Relaxed crystal structures

Ca2MnSbO6 (P21/c), relaxed in r2SCAN+U+rVV10:
{"group": "P2_1/n", "cell": {"a": 5.31, "b": 5.433, "c": 8.073, "beta": 91.35}, "sites": [["Ca", "4e", 0.9819, 0.048, 0.2539], ["Mn", "2b", 0.5, 0, 0], ["Sb", "2c", 0, 0.5, 0], ["O", "4e", 0.0925, 0.4719, 0.2342], ["O", "4e", 0.6999, 0.2898, 0.0462], ["O", "4e", 0.208, 0.2042, 0.9467]]}

Ba2MnSbO6 (I4/mmm), relaxed in r2SCAN+U+rVV10:
{"group": "I4/mmm", "cell": {"a": 5.612, "c": 8.457}, "sites": [["Ba", "4d", 0, 0.5, 0.25], ["Mn", "2a", 0, 0, 0], ["Sb", "2b", 0, 0, 0.5], ["O", "4e", 0, 0, 0.2692], ["O", "8h", 0.2456, 0.2456, 0]]}

Bi2MnFeO6 (Cm), relaxed in r2SCAN+U+rVV10:
{"group": "Im", "cell": {"a": 5.353, "b": 5.305, "c": 9.2, "beta": 87.78}, "sites": [["Bi", "2a", 0.955, 0.5, 0.25], ["Bi", "2a", 0.4722, 0, 0.2428], ["Mn", "2a", 0.0248, 0, 0.04], ["Fe", "2a", 0.0201, 0, 0.5253], ["O", "2a", 0.0589, 0, 0.8195], ["O", "2a", 0.0542, 0, 0.324], ["O", "4b", 0.2784, 0.2413, 0.0853], ["O", "4b", 0.781, 0.2506, 0.0889]]}

Pb2MnNbO6 (Cm), relaxed in r2SCAN+U+rVV10:
{"group": "Im", "cell": {"a": 5.543, "b": 5.505, "c": 8.448, "beta": 89.67}, "sites": [["Pb", "2a", 0.975, 0.5, 0.25], ["Pb", "2a", 0.4881, 0, 0.2525], ["Mn", "2a", 0.0114, 0, 0.0159], ["Nb", "2a", 0.0079, 0, 0.5193], ["O", "2a", 0.0315, 0, 0.7603], ["O", "2a", 0.0441, 0, 0.2932], ["O", "4b", 0.2678, 0.2426, 0.0273], ["O", "4b", 0.7774, 0.2487, 0.0376]]}

Pb2MnNbO6 (P1), relaxed in r2SCAN+U+rVV10:
{"group": "P1", "cell": {"a": 5.471, "b": 5.476, "c": 5.741, "alpha": 118.75, "beta": 118, "gamma": 90.08}, "sites": [["Pb", "1a", 0, 0, 0], ["Pb", "1a", 0.487, 0.4913, 0.9947], ["Mn", "1a", 0.7391, 0.2228, 0.4857], ["Nb", "1a", 0.2366, 0.7225, 0.4825], ["O", "1a", 0.0334, 0.4673, 1.0087], ["O", "1a", 0.4404, 0.9349, 0.9414], ["O", "1a", 0.4582, 0.4277, 0.4874], ["O", "1a", 0.533, 0.9408, 0.4924], ["O", "1a", 0.9324, 0.4764, 0.4448], ["O", "1a", 1.0044, 0.9909, 0.4561]]}

Pb2MnNbO6 (P1), relaxed in PBE+U:
{"group": "P1", "cell": {"a": 5.528, "b": 5.555, "c": 5.853, "alpha": 118.29, "beta": 117.61, "gamma": 90.14}, "sites": [["Pb", "1a", 0, 0, 0], ["Pb", "1a", 0.4841, 0.482, 0.9886], ["Mn", "1a", 0.7366, 0.2038, 0.4722], ["Nb", "1a", 0.2287, 0.7009, 0.4599], ["O", "1a", 0.0298, 0.4417, -0.0155], ["O", "1a", 0.4185, 0.8934, 0.8967], ["O", "1a", 0.4467, 0.3978, 0.4522], ["O", "1a", 0.5185, 0.9127, 0.4618], ["O", "1a", 0.9191, 0.4325, 0.3978], ["O", "1a", -0.012, 0.9548, 0.4237]]}

Pb2MnVO6 (Cm), relaxed in r2SCAN+U+rVV10:
{"group": "Im", "cell": {"a": 5.418, "b": 5.392, "c": 8.388, "beta": 90.34}, "sites": [["Pb", "2a", 0.98, 0.5, 0.25], ["Pb", "2a", 0.5117, 0, 0.2461], ["Mn", "2a", 0.0038, 0, 0.0084], ["V", "2a", -0.0077, 0, 0.5244], ["O", "2a", 0.0293, 0, 0.7634], ["O", "2a", 0.0339, 0, 0.3217], ["O", "4b", 0.2713, 0.2508, 0.0377], ["O", "4b", 0.7707, 0.2476, 0.054]]}

Ba2MnNbO6 (I4/mmm), relaxed in r2SCAN+U+rVV10:
{"group": "I4/mmm", "cell": {"a": 5.587, "c": 8.527}, "sites": [["Ba", "4d", 0, 0.5, 0.25], ["Mn", "2a", 0, 0, 0], ["Nb", "2b", 0, 0, 0.5], ["O", "4e", 0, 0, 0.2694], ["O", "8h", 0.2458, 0.2458, 0]]}

Ra2MnNbO6 (I4/mmm), relaxed in r2SCAN+U+rVV10:
{"group": "I4/mmm", "cell": {"a": 5.635, "c": 8.784}, "sites": [["Ra", "4d", 0, 0.5, 0.25], ["Mn", "2a", 0, 0, 0], ["Nb", "2b", 0, 0, 0.5], ["O", "4e", 0, 0, 0.2764], ["O", "8h", 0.2452, 0.2452, 0]]}
